Relaxed structures from a DFT study of RuCp2 adsorbed on fluorinated rutile SnO2(110), with 4.7 terminal F and 4.7 bridging F per nm²

They can include metastable forms and reference structures, such as a clean host or a free molecule. Learned potentials proposed many of the starting structures, and made any amorphous part.

A slab (C10F24H10O84RuSn48), relaxed in r2SCAN+rVV10 with the first 78 atoms held:
177
Lattice="11.7086 0 0 4.0184 10.9974 0 0 0 35" pbc="T T F"
F 2.622 1.834 5.001
F 5.241 3.667 5.001
F 7.865 5.499 5.001
F 10.487 7.33 5.001
F 13.108 9.16 5.001
F 4.019 10.996 5
F 7.162 0.92 5.77
F 9.783 2.751 5.77
F 12.404 4.586 5.769
F 3.317 6.419 5.77
F 5.939 8.251 5.77
F 8.559 10.085 5.769
Sn 11.705 0.003 6.897
Sn 2.618 1.837 6.897
Sn 5.239 3.67 6.898
Sn 7.86 5.502 6.898
Sn 10.481 7.336 6.897
Sn 13.102 9.168 6.897
O 9.626 0.186 7.003
O 4.697 1.655 7.011
O 12.247 2.019 7.004
O 7.318 3.487 7.01
O 3.159 3.853 7.006
O 9.939 5.321 7.011
O 5.781 5.686 7.006
O 12.559 7.154 7.012
O 8.402 7.519 7.005
O 3.473 8.987 7.01
O 11.023 9.352 7.005
O 6.094 10.82 7.011
Sn 5.851 0.004 7.1
Sn 8.472 1.837 7.101
Sn 11.093 3.67 7.098
Sn 13.714 5.503 7.1
Sn 4.627 7.336 7.1
Sn 7.248 9.169 7.099
O 7.161 0.921 8.353
O 9.782 2.755 8.352
O 12.402 4.587 8.352
O 3.316 6.42 8.352
O 5.937 8.254 8.352
O 8.558 10.087 8.352
O 11.704 0.006 8.982
O 2.617 1.838 8.983
O 5.239 3.671 8.984
O 7.86 5.503 8.984
O 10.481 7.336 8.983
O 13.102 9.17 8.983
Sn 1.308 0.92 10.277
Sn 3.929 2.753 10.277
Sn 6.55 4.586 10.278
Sn 9.171 6.419 10.278
Sn 11.792 8.252 10.277
Sn 14.413 10.085 10.277
O 9.217 0.771 10.363
Sn 7.162 0.921 10.416
O 5.106 1.071 10.364
O 11.839 2.604 10.364
Sn 9.783 2.753 10.415
O 7.727 2.903 10.363
O 2.751 4.437 10.364
Sn 12.404 4.586 10.414
O 10.348 4.736 10.364
O 5.373 6.27 10.362
Sn 3.317 6.42 10.415
O 12.969 6.569 10.362
O 7.994 8.103 10.363
Sn 5.938 8.252 10.415
O 3.882 8.402 10.363
O 10.614 9.936 10.362
Sn 8.559 10.085 10.415
O 6.503 10.235 10.362
O 11.706 0.004 11.594
O 2.618 1.837 11.595
O 5.239 3.671 11.595
O 7.86 5.504 11.595
O 10.482 7.336 11.595
O 13.102 9.169 11.594
O 7.163 0.919 12.463
O 9.784 2.752 12.463
O 12.403 4.588 12.462
O 3.316 6.421 12.462
O 5.938 8.253 12.463
O 8.56 10.084 12.463
Sn 11.709 0.006 13.624
Sn 2.62 1.838 13.63
Sn 5.239 3.67 13.631
Sn 7.859 5.502 13.63
Sn 10.479 7.333 13.625
Sn 13.103 9.169 13.621
O 9.652 0.153 13.705
O 4.675 1.688 13.706
O 12.274 1.988 13.703
O 7.295 3.52 13.705
O 3.184 3.82 13.706
O 9.914 5.351 13.703
O 5.804 5.652 13.706
O 12.536 7.186 13.705
O 8.424 7.483 13.704
O 3.451 9.021 13.705
O 11.046 9.316 13.705
O 6.074 10.854 13.703
Sn 5.851 0.003 13.774
Sn 8.473 1.837 13.775
Sn 11.094 3.67 13.775
Sn 13.714 5.503 13.774
Sn 4.627 7.336 13.774
Sn 7.249 9.168 13.775
O 7.161 0.922 15.084
O 9.783 2.754 15.085
O 12.405 4.585 15.085
O 3.319 6.417 15.083
O 5.939 8.251 15.085
O 8.559 10.086 15.086
O 0.009 0.012 15.698
O 2.625 1.841 15.71
O 5.24 3.67 15.713
O 7.854 5.498 15.71
O 10.47 7.327 15.699
O 13.103 9.168 15.69
Sn 11.789 8.249 16.92
Sn 14.418 10.087 16.919
Sn 1.315 0.925 16.951
Sn 3.932 2.755 16.959
Sn 6.548 4.584 16.959
Sn 9.165 6.414 16.951
O 9.245 0.735 17.067
O 5.09 1.102 17.101
O 11.868 2.575 17.089
O 7.703 2.929 17.101
O 2.777 4.41 17.102
O 10.321 4.763 17.089
O 5.39 6.237 17.102
O 12.943 6.604 17.066
O 8.011 8.066 17.089
O 3.858 8.439 17.066
O 10.64 9.897 17.067
O 6.487 10.27 17.089
Sn 7.166 0.915 17.159
Sn 9.786 2.75 17.162
Sn 12.403 4.588 17.162
Sn 3.314 6.424 17.158
Sn 5.937 8.254 17.162
Sn 8.561 10.082 17.163
F 11.707 0.003 18.281
F 2.622 1.839 18.302
F 5.24 3.669 18.307
F 7.858 5.5 18.302
F 10.482 7.335 18.281
F 13.105 9.168 18.272
F 7.226 0.829 19.075
F 9.793 2.689 19.076
F 12.396 4.648 19.075
F 3.253 6.51 19.075
F 5.882 8.282 19.076
F 8.615 10.055 19.076
H 9.623 0.222 20.029
H 12.601 7.124 20.03
H 3.514 8.957 20.04
H 11.021 9.388 20.018
C 12.131 7.61 20.874
C 11.31 8.786 20.867
C 14.923 9.561 20.885
C 14.102 10.736 20.879
Ru 13.11 9.175 22.017
C 9.944 0.186 22.227
C 12.256 7.168 22.225
C 10.931 9.066 22.214
C 3.58 9.285 22.236
H 9.38 1.049 22.542
H 12.816 6.305 22.55
H 10.312 9.892 22.529
H 4.195 8.461 22.561
C 11.511 8.064 23.05
C 14.699 10.29 23.063
H 11.429 8.014 24.125
H 14.769 10.345 24.139

A slab (C10F24H10O84RuSn48), relaxed in r2SCAN+rVV10 with the first 78 atoms held:
177
Lattice="11.7086 0 0 4.0184 10.9974 0 0 0 35" pbc="T T F"
F 2.622 1.834 5.001
F 5.241 3.667 5.001
F 7.865 5.499 5.001
F 10.487 7.33 5.001
F 13.108 9.16 5.001
F 4.019 10.996 5
F 7.162 0.92 5.77
F 9.783 2.751 5.77
F 12.404 4.586 5.769
F 3.317 6.419 5.77
F 5.939 8.251 5.77
F 8.559 10.085 5.769
Sn 11.705 0.003 6.897
Sn 2.618 1.837 6.897
Sn 5.239 3.67 6.898
Sn 7.86 5.502 6.898
Sn 10.481 7.336 6.897
Sn 13.102 9.168 6.897
O 9.626 0.186 7.003
O 4.697 1.655 7.011
O 12.247 2.019 7.004
O 7.318 3.487 7.01
O 3.159 3.853 7.006
O 9.939 5.321 7.011
O 5.781 5.686 7.006
O 12.559 7.154 7.012
O 8.402 7.519 7.005
O 3.473 8.987 7.01
O 11.023 9.352 7.005
O 6.094 10.82 7.011
Sn 5.851 0.004 7.1
Sn 8.472 1.837 7.101
Sn 11.093 3.67 7.098
Sn 13.714 5.503 7.1
Sn 4.627 7.336 7.1
Sn 7.248 9.169 7.099
O 7.161 0.921 8.353
O 9.782 2.755 8.352
O 12.402 4.587 8.352
O 3.316 6.42 8.352
O 5.937 8.254 8.352
O 8.558 10.087 8.352
O 11.704 0.006 8.982
O 2.617 1.838 8.983
O 5.239 3.671 8.984
O 7.86 5.503 8.984
O 10.481 7.336 8.983
O 13.102 9.17 8.983
Sn 1.308 0.92 10.277
Sn 3.929 2.753 10.277
Sn 6.55 4.586 10.278
Sn 9.171 6.419 10.278
Sn 11.792 8.252 10.277
Sn 14.413 10.085 10.277
O 9.217 0.771 10.363
Sn 7.162 0.921 10.416
O 5.106 1.071 10.364
O 11.839 2.604 10.364
Sn 9.783 2.753 10.415
O 7.727 2.903 10.363
O 2.751 4.437 10.364
Sn 12.404 4.586 10.414
O 10.348 4.736 10.364
O 5.373 6.27 10.362
Sn 3.317 6.42 10.415
O 12.969 6.569 10.362
O 7.994 8.103 10.363
Sn 5.938 8.252 10.415
O 3.882 8.402 10.363
O 10.614 9.936 10.362
Sn 8.559 10.085 10.415
O 6.503 10.235 10.362
O 11.706 0.004 11.594
O 2.618 1.837 11.595
O 5.239 3.671 11.595
O 7.86 5.504 11.595
O 10.482 7.336 11.595
O 13.102 9.169 11.594
O 7.163 0.919 12.462
O 9.787 2.755 12.464
O 12.406 4.587 12.467
O 3.317 6.418 12.467
O 5.937 8.249 12.467
O 8.556 10.08 12.464
Sn 11.708 0.002 13.628
Sn 2.618 1.835 13.629
Sn 5.239 3.668 13.626
Sn 7.862 5.501 13.627
Sn 10.482 7.333 13.626
Sn 13.105 9.167 13.624
O 9.651 0.153 13.713
O 4.675 1.685 13.712
O 12.271 1.985 13.716
O 7.296 3.518 13.715
O 3.185 3.816 13.72
O 9.917 5.351 13.713
O 5.806 5.648 13.723
O 12.537 7.186 13.722
O 8.426 7.483 13.714
O 3.451 9.019 13.718
O 11.048 9.316 13.717
O 6.073 10.85 13.714
Sn 5.849 0 13.763
Sn 8.476 1.837 13.763
Sn 11.097 3.67 13.777
Sn 13.716 5.501 13.78
Sn 4.628 7.333 13.781
Sn 7.247 9.164 13.778
O 7.163 0.918 15.081
O 9.777 2.751 15.092
O 12.404 4.584 15.098
O 3.318 6.417 15.096
O 5.941 8.25 15.098
O 8.566 10.084 15.092
O 11.706 0.009 15.715
O 2.623 1.824 15.717
O 5.246 3.651 15.714
O 7.871 5.494 15.714
O 10.473 7.333 15.712
O 13.101 9.18 15.711
Sn 6.547 4.59 16.936
Sn 11.8 8.238 16.93
Sn 14.421 10.08 16.95
Sn 1.31 0.916 16.961
Sn 3.926 2.749 16.952
Sn 9.173 6.414 16.96
O 9.236 0.732 17.126
Sn 7.165 0.914 17.134
O 5.093 1.1 17.13
O 11.863 2.567 17.106
O 2.778 4.4 17.102
O 10.324 4.762 17.112
O 5.396 6.234 17.097
O 12.95 6.596 17.096
O 8.022 8.066 17.111
O 3.86 8.43 17.101
O 10.645 9.896 17.145
O 6.484 10.263 17.107
Sn 9.793 2.749 17.16
O 7.7 2.93 17.154
Sn 12.409 4.582 17.174
Sn 3.319 6.415 17.172
Sn 5.938 8.247 17.175
Sn 8.554 10.081 17.159
F 11.704 0 18.317
F 2.624 1.833 18.318
F 5.248 3.663 18.319
F 7.856 5.492 18.316
F 10.491 7.336 18.312
F 13.099 9.165 18.312
F 7.169 0.896 19.127
F 9.77 2.725 19.091
F 12.397 4.577 19.091
F 3.317 6.417 19.088
F 5.949 8.253 19.091
F 8.579 10.1 19.091
H 7.541 3.263 19.722
H 10.808 9.501 19.68
C 11.012 9.714 20.713
C 7.353 3.023 20.753
H 13.249 9.813 20.806
H 5.118 2.91 20.875
C 12.298 9.921 21.301
C 6.077 2.797 21.355
Ru 7.181 0.86 21.517
H 9.431 2.8 21.495
H 8.946 9.925 21.49
C 8.373 2.742 21.693
C 10.007 9.975 21.673
C 6.306 2.44 22.711
C 12.089 10.249 22.667
C 7.728 2.392 22.92
C 10.671 10.298 22.898
H 5.546 2.234 23.448
H 12.861 10.437 23.397
H 8.222 2.149 23.848
H 10.191 10.522 23.838

A slab (C10F24H10O84RuSn48), relaxed in r2SCAN+rVV10 with the first 78 atoms held:
177
Lattice="11.7086 0 0 4.0184 10.9974 0 0 0 35" pbc="T T F"
F 2.622 1.834 5.001
F 5.241 3.667 5.001
F 7.865 5.499 5.001
F 10.487 7.33 5.001
F 13.108 9.16 5.001
F 4.019 10.996 5
F 7.162 0.92 5.77
F 9.783 2.751 5.77
F 12.404 4.586 5.769
F 3.317 6.419 5.77
F 5.939 8.251 5.77
F 8.559 10.085 5.769
Sn 11.705 0.003 6.897
Sn 2.618 1.837 6.897
Sn 5.239 3.67 6.898
Sn 7.86 5.502 6.898
Sn 10.481 7.336 6.897
Sn 13.102 9.168 6.897
O 9.626 0.186 7.003
O 4.697 1.655 7.011
O 12.247 2.019 7.004
O 7.318 3.487 7.01
O 3.159 3.853 7.006
O 9.939 5.321 7.011
O 5.781 5.686 7.006
O 12.559 7.154 7.012
O 8.402 7.519 7.005
O 3.473 8.987 7.01
O 11.023 9.352 7.005
O 6.094 10.82 7.011
Sn 5.851 0.004 7.1
Sn 8.472 1.837 7.101
Sn 11.093 3.67 7.098
Sn 13.714 5.503 7.1
Sn 4.627 7.336 7.1
Sn 7.248 9.169 7.099
O 7.161 0.921 8.353
O 9.782 2.755 8.352
O 12.402 4.587 8.352
O 3.316 6.42 8.352
O 5.937 8.254 8.352
O 8.558 10.087 8.352
O 11.704 0.006 8.982
O 2.617 1.838 8.983
O 5.239 3.671 8.984
O 7.86 5.503 8.984
O 10.481 7.336 8.983
O 13.102 9.17 8.983
Sn 1.308 0.92 10.277
Sn 3.929 2.753 10.277
Sn 6.55 4.586 10.278
Sn 9.171 6.419 10.278
Sn 11.792 8.252 10.277
Sn 14.413 10.085 10.277
O 9.217 0.771 10.363
Sn 7.162 0.921 10.416
O 5.106 1.071 10.364
O 11.839 2.604 10.364
Sn 9.783 2.753 10.415
O 7.727 2.903 10.363
O 2.751 4.437 10.364
Sn 12.404 4.586 10.414
O 10.348 4.736 10.364
O 5.373 6.27 10.362
Sn 3.317 6.42 10.415
O 12.969 6.569 10.362
O 7.994 8.103 10.363
Sn 5.938 8.252 10.415
O 3.882 8.402 10.363
O 10.614 9.936 10.362
Sn 8.559 10.085 10.415
O 6.503 10.235 10.362
O 11.706 0.004 11.594
O 2.618 1.837 11.595
O 5.239 3.671 11.595
O 7.86 5.504 11.595
O 10.482 7.336 11.595
O 13.102 9.169 11.594
O 7.162 0.919 12.463
O 9.783 2.751 12.462
O 12.404 4.586 12.462
O 3.315 6.42 12.462
O 5.936 8.254 12.462
O 8.558 10.086 12.463
Sn 11.705 0.004 13.621
Sn 2.62 1.839 13.625
Sn 5.24 3.671 13.63
Sn 7.86 5.503 13.631
Sn 10.479 7.334 13.63
Sn 13.099 9.167 13.624
O 9.648 0.151 13.705
O 4.676 1.689 13.704
O 12.272 1.986 13.705
O 7.295 3.521 13.706
O 3.185 3.821 13.704
O 9.915 5.353 13.705
O 5.804 5.653 13.706
O 12.534 7.184 13.703
O 8.424 7.485 13.705
O 3.447 9.019 13.705
O 11.043 9.316 13.703
O 6.071 10.854 13.705
Sn 5.85 0.004 13.775
Sn 8.472 1.836 13.775
Sn 11.094 3.669 13.774
Sn 13.714 5.503 13.775
Sn 4.626 7.336 13.774
Sn 7.247 9.169 13.774
O 7.16 0.921 15.085
O 9.781 2.756 15.083
O 12.402 4.587 15.085
O 3.316 6.418 15.085
O 5.938 8.25 15.083
O 8.559 10.084 15.086
O 11.704 0.004 15.69
O 2.628 1.845 15.699
O 5.244 3.674 15.71
O 7.859 5.502 15.713
O 10.473 7.331 15.71
O 13.089 9.16 15.698
Sn 1.31 0.923 16.92
Sn 14.408 10.082 16.919
Sn 3.934 2.758 16.952
Sn 6.551 4.588 16.959
Sn 9.167 6.417 16.959
Sn 11.784 8.247 16.95
O 9.241 0.733 17.067
O 5.088 1.105 17.089
O 11.864 2.568 17.067
O 7.709 2.935 17.101
O 2.778 4.408 17.089
O 10.322 4.762 17.101
O 5.396 6.243 17.101
O 12.94 6.596 17.088
O 8.009 8.07 17.101
O 3.853 8.437 17.066
O 10.63 9.899 17.089
O 6.477 10.272 17.067
Sn 7.162 0.917 17.162
Sn 9.785 2.748 17.159
Sn 12.404 4.583 17.162
Sn 3.313 6.421 17.162
Sn 5.933 8.257 17.159
Sn 8.556 10.087 17.163
F 11.703 0.003 18.272
F 2.616 1.836 18.282
F 5.241 3.672 18.302
F 7.859 5.502 18.307
F 10.477 7.333 18.302
F 13.1 9.168 18.279
F 7.215 0.89 19.076
F 9.844 2.662 19.075
F 12.411 4.524 19.075
F 3.306 6.482 19.075
F 5.872 8.342 19.075
F 8.502 10.114 19.076
H 9.582 0.208 20.023
H 12.205 2.04 20.039
H 3.472 8.941 20.029
H 6.093 10.773 20.04
C 1.778 0.377 20.887
C 0.958 1.554 20.887
C 14.711 9.425 20.874
C 13.891 10.601 20.871
Ru 15.693 10.986 22.02
C 2.143 0.095 22.238
C 0.819 1.995 22.237
C 14.837 8.979 22.224
C 13.513 10.878 22.218
H 8.875 0.705 22.536
H 3.687 8.114 22.546
H 11.965 2.857 22.556
H 6.775 10.265 22.558
C 1.556 1.097 23.069
C 14.093 9.874 23.052
H 1.626 1.146 24.145
H 14.01 9.819 24.127

A slab (C10F24H10O84RuSn48), relaxed in r2SCAN+rVV10 with the first 78 atoms held:
177
Lattice="11.7086 0 0 4.0184 10.9974 0 0 0 35" pbc="T T F"
F 2.622 1.834 5.001
F 5.241 3.667 5.001
F 7.865 5.499 5.001
F 10.487 7.33 5.001
F 13.108 9.16 5.001
F 4.019 10.996 5
F 7.162 0.92 5.77
F 9.783 2.751 5.77
F 12.404 4.586 5.769
F 3.317 6.419 5.77
F 5.939 8.251 5.77
F 8.559 10.085 5.769
Sn 11.705 0.003 6.897
Sn 2.618 1.837 6.897
Sn 5.239 3.67 6.898
Sn 7.86 5.502 6.898
Sn 10.481 7.336 6.897
Sn 13.102 9.168 6.897
O 9.626 0.186 7.003
O 4.697 1.655 7.011
O 12.247 2.019 7.004
O 7.318 3.487 7.01
O 3.159 3.853 7.006
O 9.939 5.321 7.011
O 5.781 5.686 7.006
O 12.559 7.154 7.012
O 8.402 7.519 7.005
O 3.473 8.987 7.01
O 11.023 9.352 7.005
O 6.094 10.82 7.011
Sn 5.851 0.004 7.1
Sn 8.472 1.837 7.101
Sn 11.093 3.67 7.098
Sn 13.714 5.503 7.1
Sn 4.627 7.336 7.1
Sn 7.248 9.169 7.099
O 7.161 0.921 8.353
O 9.782 2.755 8.352
O 12.402 4.587 8.352
O 3.316 6.42 8.352
O 5.937 8.254 8.352
O 8.558 10.087 8.352
O 11.704 0.006 8.982
O 2.617 1.838 8.983
O 5.239 3.671 8.984
O 7.86 5.503 8.984
O 10.481 7.336 8.983
O 13.102 9.17 8.983
Sn 1.308 0.92 10.277
Sn 3.929 2.753 10.277
Sn 6.55 4.586 10.278
Sn 9.171 6.419 10.278
Sn 11.792 8.252 10.277
Sn 14.413 10.085 10.277
O 9.217 0.771 10.363
Sn 7.162 0.921 10.416
O 5.106 1.071 10.364
O 11.839 2.604 10.364
Sn 9.783 2.753 10.415
O 7.727 2.903 10.363
O 2.751 4.437 10.364
Sn 12.404 4.586 10.414
O 10.348 4.736 10.364
O 5.373 6.27 10.362
Sn 3.317 6.42 10.415
O 12.969 6.569 10.362
O 7.994 8.103 10.363
Sn 5.938 8.252 10.415
O 3.882 8.402 10.363
O 10.614 9.936 10.362
Sn 8.559 10.085 10.415
O 6.503 10.235 10.362
O 11.706 0.004 11.594
O 2.618 1.837 11.595
O 5.239 3.671 11.595
O 7.86 5.504 11.595
O 10.482 7.336 11.595
O 13.102 9.169 11.594
O 7.164 0.918 12.465
O 9.784 2.752 12.465
O 12.402 4.588 12.465
O 3.314 6.423 12.465
O 5.937 8.254 12.465
O 8.56 10.084 12.465
Sn 11.71 0.008 13.622
Sn 2.62 1.839 13.63
Sn 5.239 3.67 13.631
Sn 7.858 5.502 13.63
Sn 10.477 7.333 13.623
Sn 13.102 9.169 13.617
O 9.653 0.154 13.712
O 4.675 1.689 13.712
O 12.274 1.99 13.709
O 7.294 3.52 13.712
O 3.184 3.821 13.712
O 9.912 5.351 13.709
O 5.803 5.652 13.712
O 12.534 7.187 13.712
O 8.422 7.483 13.709
O 3.451 9.023 13.712
O 11.045 9.316 13.713
O 6.075 10.855 13.709
Sn 5.851 0.003 13.776
Sn 8.473 1.837 13.776
Sn 11.093 3.67 13.777
Sn 13.713 5.504 13.775
Sn 4.627 7.338 13.775
Sn 7.248 9.169 13.777
O 7.16 0.924 15.089
O 9.782 2.756 15.093
O 12.405 4.586 15.092
O 3.318 6.417 15.089
O 5.938 8.252 15.093
O 8.558 10.087 15.093
O 0.014 0.016 15.7
O 2.627 1.843 15.716
O 5.239 3.67 15.719
O 7.851 5.497 15.716
O 10.464 7.324 15.7
O 13.103 9.169 15.688
Sn 11.786 8.249 16.906
Sn 14.419 10.09 16.907
Sn 1.316 0.927 16.955
Sn 3.932 2.756 16.964
Sn 6.546 4.584 16.964
Sn 9.162 6.413 16.955
O 9.246 0.734 17.074
O 5.091 1.102 17.122
O 11.868 2.578 17.105
O 7.702 2.928 17.122
O 2.776 4.413 17.12
O 10.319 4.763 17.105
O 5.387 6.238 17.121
O 12.941 6.607 17.075
O 8.008 8.066 17.105
O 3.856 8.442 17.076
O 10.64 9.897 17.074
O 6.487 10.272 17.105
Sn 7.166 0.915 17.161
Sn 9.785 2.751 17.168
Sn 12.401 4.59 17.167
Sn 3.312 6.426 17.16
Sn 5.935 8.256 17.168
Sn 8.561 10.082 17.168
F 11.702 0.003 18.285
F 2.621 1.84 18.313
F 5.239 3.671 18.319
F 7.856 5.501 18.313
F 10.483 7.339 18.285
F 13.101 9.17 18.27
F 7.246 0.8 19.084
F 9.795 2.675 19.086
F 12.392 4.665 19.086
F 3.233 6.538 19.083
F 5.868 8.29 19.086
F 8.628 10.046 19.086
H 3.423 8.895 19.949
H 9.527 0.166 19.97
H 12.654 7.162 19.952
H 11.064 9.427 19.976
C 12.153 7.616 20.796
C 11.329 8.791 20.809
C 14.878 9.523 20.792
C 14.055 10.699 20.803
Ru 13.111 9.151 22.004
C 9.961 0.175 22.146
C 12.247 7.125 22.132
C 3.601 9.271 22.128
C 10.915 9.025 22.154
H 12.792 6.247 22.437
H 4.241 8.46 22.434
H 9.421 1.05 22.471
H 10.278 9.832 22.479
C 11.476 7.992 22.962
C 14.76 10.295 22.956
H 11.381 7.913 24.036
H 14.869 10.359 24.029

A slab (C10F24H10O84RuSn48), relaxed in r2SCAN+rVV10 with the first 78 atoms held:
177
Lattice="11.7086 0 0 4.0184 10.9974 0 0 0 35" pbc="T T F"
F 2.622 1.834 5.001
F 5.241 3.667 5.001
F 7.865 5.499 5.001
F 10.487 7.33 5.001
F 13.108 9.16 5.001
F 4.019 10.996 5
F 7.162 0.92 5.77
F 9.783 2.751 5.77
F 12.404 4.586 5.769
F 3.317 6.419 5.77
F 5.939 8.251 5.77
F 8.559 10.085 5.769
Sn 11.705 0.003 6.897
Sn 2.618 1.837 6.897
Sn 5.239 3.67 6.898
Sn 7.86 5.502 6.898
Sn 10.481 7.336 6.897
Sn 13.102 9.168 6.897
O 9.626 0.186 7.003
O 4.697 1.655 7.011
O 12.247 2.019 7.004
O 7.318 3.487 7.01
O 3.159 3.853 7.006
O 9.939 5.321 7.011
O 5.781 5.686 7.006
O 12.559 7.154 7.012
O 8.402 7.519 7.005
O 3.473 8.987 7.01
O 11.023 9.352 7.005
O 6.094 10.82 7.011
Sn 5.851 0.004 7.1
Sn 8.472 1.837 7.101
Sn 11.093 3.67 7.098
Sn 13.714 5.503 7.1
Sn 4.627 7.336 7.1
Sn 7.248 9.169 7.099
O 7.161 0.921 8.353
O 9.782 2.755 8.352
O 12.402 4.587 8.352
O 3.316 6.42 8.352
O 5.937 8.254 8.352
O 8.558 10.087 8.352
O 11.704 0.006 8.982
O 2.617 1.838 8.983
O 5.239 3.671 8.984
O 7.86 5.503 8.984
O 10.481 7.336 8.983
O 13.102 9.17 8.983
Sn 1.308 0.92 10.277
Sn 3.929 2.753 10.277
Sn 6.55 4.586 10.278
Sn 9.171 6.419 10.278
Sn 11.792 8.252 10.277
Sn 14.413 10.085 10.277
O 9.217 0.771 10.363
Sn 7.162 0.921 10.416
O 5.106 1.071 10.364
O 11.839 2.604 10.364
Sn 9.783 2.753 10.415
O 7.727 2.903 10.363
O 2.751 4.437 10.364
Sn 12.404 4.586 10.414
O 10.348 4.736 10.364
O 5.373 6.27 10.362
Sn 3.317 6.42 10.415
O 12.969 6.569 10.362
O 7.994 8.103 10.363
Sn 5.938 8.252 10.415
O 3.882 8.402 10.363
O 10.614 9.936 10.362
Sn 8.559 10.085 10.415
O 6.503 10.235 10.362
O 11.706 0.004 11.594
O 2.618 1.837 11.595
O 5.239 3.671 11.595
O 7.86 5.504 11.595
O 10.482 7.336 11.595
O 13.102 9.169 11.594
O 7.161 0.921 12.461
O 9.786 2.758 12.463
O 12.405 4.589 12.466
O 3.316 6.42 12.467
O 5.935 8.251 12.467
O 8.554 10.083 12.463
Sn 11.706 0.005 13.628
Sn 2.616 1.838 13.628
Sn 5.238 3.671 13.625
Sn 7.861 5.504 13.627
Sn 10.48 7.336 13.627
Sn 13.103 9.17 13.625
O 9.649 0.155 13.71
O 4.673 1.688 13.711
O 12.27 1.988 13.714
O 7.295 3.521 13.714
O 3.183 3.819 13.717
O 9.916 5.355 13.713
O 5.805 5.652 13.72
O 12.536 7.189 13.72
O 8.425 7.486 13.713
O 3.449 9.022 13.717
O 11.046 9.32 13.714
O 6.071 10.853 13.715
Sn 5.847 0.003 13.761
Sn 8.475 1.84 13.762
Sn 11.096 3.674 13.777
Sn 13.715 5.504 13.78
Sn 4.626 7.336 13.78
Sn 7.245 9.167 13.777
O 7.161 0.922 15.075
O 9.777 2.755 15.088
O 12.402 4.588 15.096
O 3.316 6.42 15.095
O 5.938 8.253 15.096
O 8.564 10.086 15.089
O 11.702 0.011 15.715
O 2.619 1.833 15.715
O 5.242 3.661 15.712
O 7.866 5.503 15.714
O 10.473 7.34 15.714
O 13.097 9.181 15.713
Sn 3.924 2.756 16.95
Sn 6.544 4.595 16.938
Sn 11.795 8.248 16.939
Sn 1.306 0.922 16.957
Sn 9.17 6.421 16.961
Sn 14.415 10.087 16.951
O 9.231 0.74 17.107
Sn 7.16 0.922 17.125
O 5.089 1.105 17.106
O 11.859 2.572 17.1
O 7.698 2.936 17.128
O 2.775 4.405 17.098
O 10.321 4.769 17.105
O 5.394 6.24 17.096
O 12.946 6.603 17.096
O 8.018 8.074 17.106
O 3.856 8.437 17.099
O 10.641 9.906 17.129
O 6.481 10.27 17.1
Sn 9.788 2.755 17.154
Sn 12.405 4.588 17.172
Sn 3.315 6.421 17.171
Sn 5.934 8.254 17.173
Sn 8.552 10.087 17.155
F 11.697 0.008 18.312
F 2.624 1.837 18.312
F 5.246 3.665 18.314
F 7.855 5.493 18.312
F 10.485 7.349 18.313
F 13.093 9.178 18.316
F 7.16 0.923 19.082
F 9.765 2.735 19.082
F 12.394 4.579 19.087
F 3.316 6.42 19.086
F 5.946 8.263 19.088
F 8.573 10.109 19.083
H 7.493 3.202 19.732
H 10.825 9.656 19.772
C 7.333 3.048 20.784
C 10.976 9.833 20.822
H 5.104 3.002 20.979
H 13.203 9.885 21.035
C 6.075 2.895 21.435
H 9.429 2.842 21.481
C 12.228 10.001 21.48
H 8.874 10.053 21.498
Ru 7.141 0.951 21.678
C 8.376 2.815 21.712
C 9.925 10.085 21.736
C 6.34 2.618 22.808
C 11.951 10.304 22.846
C 7.764 2.56 22.978
C 10.526 10.364 23.003
H 5.599 2.474 23.579
H 12.686 10.463 23.62
H 8.283 2.361 23.903
H 9.999 10.582 23.919
